Relaxed structures: I4/mmm Sr2TiO4(001) on P4/nmm LaSF(001)

5 cells of Sr2TiO4(001) on 5 of LaSF(001), with [210] along [120]; the film is strained by +4.0% and +4.0% in the plane and −2.3% along its normal. The learned potential PET-MAD placed the film on the substrate, for up to three pairs of terminations. DFT then relaxed up to 6 Å on each side of the interface, with the rest of the substrate held and the rest of the film rigid, and the same atoms of each slab alone.

The interface (30 F, 30 La, 60 O, 30 S, 30 Sr and 15 Ti atoms), relaxed in r2SCAN+rVV10:
195
Lattice="4.0386 8.0772 0 -8.0772 4.0386 0 0 0 51.2" pbc="T T F"
S -6.056 4.04 6.712
S -2.017 4.04 6.712
S -6.056 8.078 6.712
S -2.017 8.078 6.712
S 2.022 8.078 6.712
La 0.004 2.014 7.607
La -4.034 6.053 7.607
La 0.004 6.053 7.607
La -4.034 10.092 7.607
La 0.004 10.092 7.607
F -2.017 2.016 9.222
F -4.033 4.034 9.224
F 0.006 4.034 9.224
F -6.055 6.054 9.222
F -2.017 6.054 9.222
F 2.022 6.054 9.222
F -4.033 8.072 9.224
F 0.006 8.072 9.224
F -2.017 10.093 9.222
F -4.033 12.111 9.224
La -6.056 4.037 10.828
La -2.017 4.037 10.828
La -6.056 8.076 10.828
La -2.017 8.076 10.828
La 2.022 8.076 10.828
S -4.039 2.019 11.652
S 0 2.019 11.652
S -4.039 6.058 11.652
S 0 6.058 11.652
S -4.039 10.097 11.652
S -6.058 4.039 13.757
S -2.019 4.039 13.757
S 2.019 4.039 13.757
S -2.019 8.077 13.757
S 2.019 8.077 13.757
La -4.039 2.019 14.58
La 0 2.019 14.58
La -4.039 6.058 14.58
La 0 6.058 14.58
La -4.039 10.097 14.58
F 0 0 16.171
F -2.019 2.019 16.171
F -4.039 4.039 16.171
F 0 4.039 16.171
F -6.058 6.058 16.171
F -2.019 6.058 16.171
F 2.019 6.058 16.171
F -4.039 8.077 16.171
F 0 8.077 16.171
F -2.019 10.096 16.171
La -6.058 4.039 17.762
La -2.019 4.039 17.762
La 2.019 4.039 17.762
La -2.019 8.077 17.762
La 2.019 8.077 17.762
S -4.039 2.019 18.584
S 0 2.019 18.584
S -4.039 6.058 18.584
S 0 6.058 18.584
S -4.039 10.097 18.584
S -6.058 4.039 20.69
S -2.019 4.039 20.69
S 2.019 4.039 20.69
S -2.019 8.077 20.69
S 2.019 8.077 20.69
La -0.03 2.027 21.521
La -4.014 6.037 21.519
La -0.019 6.061 21.518
La -4.032 10.102 21.471
La -4.017 2.017 21.554
F -2.019 1.959 23.111
F -4.078 4.038 23.13
F 0.019 4.076 23.127
F -6.069 6.053 23.064
F 2.035 6.089 23.102
F 0.001 8.029 23.116
F -4.037 8.099 23.082
F -2.031 10.07 23.099
F -4.013 12.09 23.096
F -1.995 6.105 23.172
La 2 4.054 24.537
La -6.037 4.038 24.612
La -2.039 8.071 24.693
La 2.057 8.09 24.706
La -1.984 4.08 25.08
S 0.085 1.924 25.616
S -4.187 6.19 25.605
S -0.096 9.943 25.634
S -4.006 10.087 25.631
S 0.229 6.147 25.823
O -1.929 4.17 27.104
Sr -1.373 2.218 28.434
Sr 2.289 4.833 28.43
O 2.604 7.509 28.366
O -2.845 8.404 28.394
Sr -3.658 5.247 28.468
O -6.189 5.431 28.459
Sr -0.35 8.118 28.483
Sr -2.823 11.076 28.495
O -4.028 2.593 28.612
O 0.481 3.472 29.935
O 0.895 6.177 30.074
O -4.718 7.097 30.113
Ti -6.496 5.873 30.185
O -1.812 6.573 30.186
Ti 2.42 7.506 30.219
Ti -3.177 8.252 30.213
O -4.312 9.835 30.233
O -2.229 3.878 30.306
O 1.293 8.984 30.295
O 0.067 0.628 30.355
Ti -4.116 2.656 30.438
Ti -0.73 5.034 30.468
O -1.524 9.496 30.517
O -5.169 4.193 30.574
Sr 2.178 4.605 32.027
Sr -3.677 5.564 32.045
Sr -2.916 11.079 32.042
Sr -1.179 2.157 32.051
Sr -0.303 7.907 32.067
O -0.541 5.021 32.245
O -6.368 6.07 32.193
O 2.506 7.331 32.217
O -3.167 8.113 32.225
O -3.681 2.479 32.327
O -1.123 2.198 34.483
O 2.108 4.622 34.483
O -3.546 5.429 34.483
O -0.315 7.852 34.483
O -2.738 11.083 34.483
Sr -3.948 2.606 34.671
Sr -0.717 5.029 34.671
Sr -6.371 5.837 34.671
Sr 2.514 7.452 34.671
Sr -3.14 8.26 34.671
O 0.088 0.585 36.428
Ti -1.122 2.201 36.43
O 0.493 3.411 36.429
O -2.336 3.816 36.428
O -5.161 4.219 36.429
Ti 2.109 4.625 36.43
Ti -3.545 5.432 36.43
O 0.895 6.239 36.428
O -1.93 6.642 36.429
O -4.759 7.047 36.428
Ti -0.314 7.855 36.43
O 1.301 9.065 36.429
O -1.528 9.47 36.428
O -4.353 9.873 36.429
Ti -2.737 11.086 36.43
Sr -3.948 2.605 38.188
Sr -0.717 5.028 38.188
Sr -6.371 5.836 38.188
Sr 2.514 7.451 38.188
Sr -3.14 8.259 38.188
O -1.123 2.2 38.376
O 2.108 4.623 38.376
O -3.546 5.431 38.376
O -0.315 7.854 38.376
O -2.738 11.085 38.376
O -4.043 2.541 40.631
O -0.812 4.964 40.631
O -6.466 5.772 40.631
O 2.419 7.388 40.631
O -3.235 8.195 40.631
Sr -1.055 2.248 40.806
Sr 2.176 4.671 40.806
Sr -3.478 5.479 40.806
Sr -0.247 7.902 40.806
Sr -2.671 11.133 40.806
O 0.042 0.55 42.579
Ti -3.871 2.652 42.592
O 0.498 3.425 42.581
O -2.382 3.781 42.579
O -5.156 4.233 42.581
Ti -0.64 5.075 42.592
Ti -6.294 5.883 42.592
O 0.849 6.204 42.579
O -1.925 6.656 42.581
O -4.805 7.012 42.579
Ti 2.591 7.498 42.592
Ti -3.063 8.306 42.592
O 1.306 9.079 42.581
O -1.574 9.435 42.579
O -4.348 9.887 42.581
Sr -0.991 2.286 44.288
Sr 2.239 4.709 44.288
Sr -3.415 5.517 44.288
Sr -0.184 7.94 44.288
Sr -2.607 11.171 44.288
O -4.086 2.513 44.478
O -0.855 4.936 44.478
O -6.509 5.744 44.478
O 2.376 7.36 44.478
O -3.278 8.167 44.478

The strained slab of I4/mmm Sr2TiO4(001) alone (60 O, 30 Sr and 15 Ti atoms), relaxed in r2SCAN+rVV10:
105
Lattice="4.0386 8.0772 0 -8.0772 4.0386 0 0 0 30.24" pbc="T T F"
O -3.895 2.447 7.084
O -0.724 4.899 7.091
O -6.458 5.702 7.076
O 2.509 7.325 7.092
O -3.082 8.102 7.075
Sr -1.121 2.322 7.282
Sr 2.065 4.765 7.282
Sr -3.489 5.556 7.278
Sr -0.316 7.988 7.279
Sr -2.785 11.229 7.277
O -5.133 4.192 8.939
O -4.792 7.029 8.938
O 0.047 0.564 9.007
Ti -3.946 2.708 8.961
O 0.525 3.385 8.994
O -2.37 3.804 8.991
Ti -0.712 5.127 8.992
Ti -6.363 5.938 8.956
O 0.859 6.223 8.99
O -1.899 6.607 9.002
Ti 2.512 7.555 8.989
Ti -3.133 8.361 8.956
O 1.328 9.03 9.013
O -1.561 9.461 8.974
O -4.323 9.833 8.958
Sr -1.119 2.28 10.761
Sr 2.128 4.688 10.762
Sr -3.562 5.5 10.76
Sr -0.325 7.93 10.762
Sr -2.726 11.155 10.759
O -3.975 2.522 10.93
O -0.719 4.916 10.94
O -6.345 5.732 10.924
O 2.518 7.319 10.937
O -3.158 8.159 10.923
O -1.122 2.192 13.178
O 2.109 4.615 13.178
O -3.545 5.423 13.178
O -0.314 7.846 13.178
O -2.737 11.077 13.178
Sr -3.947 2.599 13.366
Sr -0.716 5.023 13.366
Sr -6.37 5.83 13.366
Sr 2.515 7.446 13.366
Sr -3.139 8.253 13.366
O 0.089 0.579 15.123
Ti -1.121 2.195 15.125
O 0.494 3.405 15.124
O -2.334 3.809 15.123
O -5.16 4.212 15.124
Ti 2.11 4.619 15.125
Ti -3.544 5.426 15.125
O 0.896 6.233 15.123
O -1.929 6.636 15.124
O -4.758 7.04 15.123
Ti -0.313 7.849 15.125
O 1.302 9.059 15.124
O -1.527 9.463 15.123
O -4.352 9.866 15.124
Ti -2.736 11.08 15.125
Sr -3.947 2.599 16.883
Sr -0.716 5.022 16.883
Sr -6.37 5.829 16.883
Sr 2.515 7.445 16.883
Sr -3.139 8.253 16.883
O -1.122 2.194 17.07
O 2.109 4.617 17.07
O -3.545 5.425 17.07
O -0.314 7.848 17.07
O -2.737 11.079 17.07
O -4.042 2.535 19.326
O -0.811 4.958 19.326
O -6.465 5.766 19.326
O 2.42 7.381 19.326
O -3.234 8.189 19.326
Sr -1.054 2.242 19.501
Sr 2.177 4.665 19.501
Sr -3.477 5.473 19.501
Sr -0.246 7.896 19.501
Sr -2.669 11.127 19.501
O 0.043 0.544 21.274
Ti -3.869 2.646 21.286
O 0.499 3.419 21.276
O -2.381 3.774 21.274
O -5.155 4.226 21.276
Ti -0.639 5.069 21.286
Ti -6.293 5.877 21.286
O 0.85 6.198 21.274
O -1.924 6.649 21.276
O -4.804 7.005 21.274
Ti 2.592 7.492 21.286
Ti -3.062 8.3 21.286
O 1.307 9.073 21.276
O -1.573 9.428 21.274
O -4.347 9.88 21.276
Sr -0.99 2.28 22.983
Sr 2.24 4.703 22.983
Sr -3.413 5.51 22.983
Sr -0.183 7.933 22.983
Sr -2.606 11.164 22.983
O -4.085 2.507 23.173
O -0.854 4.93 23.173
O -6.508 5.738 23.173
O 2.377 7.353 23.173
O -3.277 8.161 23.173
